Relaxed surfaces of Nb3Ag (Cmmm)

Miller indices refer to the conventional cell with roughly a = 3.4 Å, b = 4.4 Å, c = 9.5 Å. A slab's termination, or an adsorbate's site, needn't be the most stable one. Unless it was free, the lattice is the bulk crystal's, which may come from another functional.

A (001) slab (2 Ag and 6 Nb atoms), relaxed in r2SCAN with the first 4 atoms held:
8
Lattice="2.7774 0 0 -0.7238 2.6815 0 0 0 31.4368" pbc="T T F"
Nb 0 0 12.156
Nb 1.027 1.341 14.515
Ag 0 0 16.922
Nb 1.027 1.341 19.328
Ag 0 0 7.446
Nb 1.027 1.341 9.799
Nb 0 0 21.696
Nb 1.027 1.341 24.021
